Crystal record: KNa2Au3BiSb (R3m)

KNa2Au3BiSb was modelled from KNa2Au3As2 (R-3m; itself a constructed crystal) by replacing 50% of the As by Sb in an ordered pattern, then replacing As by Bi.

The geometry is from HSE06 (our DFT code, 420 eV cutoff) under symmetry constraints. Single-point runs followed with MS2 (GPAW). Values from r2SCAN (our DFT code) and the machine-learned potential PET-OMat-S+D3(BJ) follow a separate relaxation.

Computing times, on virtual CPUs of a shared AMD EPYC server
Method | k-points | One run
HSE06 (our DFT code) | 5×5×5 | 2.1 min on 4 CPUs
r2SCAN (our DFT code) | 5×5×5 | 58 s on 1 CPU
MS2 (GPAW) | 5×5×5 | not given
r2SCANh (VASP) | 3×3×3 | not given
PET-OMat-S+D3(BJ) | n/a | under 1 s on 1 CPU
One run is the wall time to compute the 8-atom cell from scratch, at fixed geometry with those k-points, plus any analysis of its bands, orbitals and charges, which differs between methods. Semilocal runs correct the energies, forces and stresses of r2SCANh (VASP) for a coarse k-mesh, and a single run's time leaves them out.

Spin-orbit coupling is left out of the properties listed below, though the crystal holds Bi and Sb.

data_KNa2Au3BiSb
_symmetry_space_group_name_H-M 'R3m'
_symmetry_Int_Tables_number 160
_cell_length_a 5.934
_cell_length_b 5.934
_cell_length_c 21.621
_cell_angle_alpha 90
_cell_angle_beta 90
_cell_angle_gamma 120
loop_
_atom_site_label
_atom_site_fract_x
_atom_site_fract_y
_atom_site_fract_z
Na1 0 0 0.4209
Na2 0 0 0.5752
K1 0 0 0.9977
Sb1 0 0 0.2651
Bi1 0 0 0.7338
Au1 0.3346 0.1673 0.1691

At 0 K, HSE06 finds no imaginary vibration at the zone centre.

Band gap (eV): HSE06 gives 0.44, r2SCAN gives 0.22, MS2 gives 0.02
Formation energy (eV/atom): HSE06 gives −0.415, r2SCAN gives −0.442, PET-OMat-S+D3(BJ) gives −0.339
Volume per atom (Å³): HSE06 gives 27.47, r2SCAN gives 26.92, PET-OMat-S+D3(BJ) gives 25.57
Bulk modulus (GPa): PET-OMat-S+D3(BJ) gives 32
Shear modulus (GPa): PET-OMat-S+D3(BJ) gives 13
Debye temperature from elasticity (K): PET-OMat-S+D3(BJ) gives 140
Highest TO phonon at Γ (cm⁻¹): HSE06 gives 185, r2SCAN gives 185, PET-OMat-S+D3(BJ) gives 188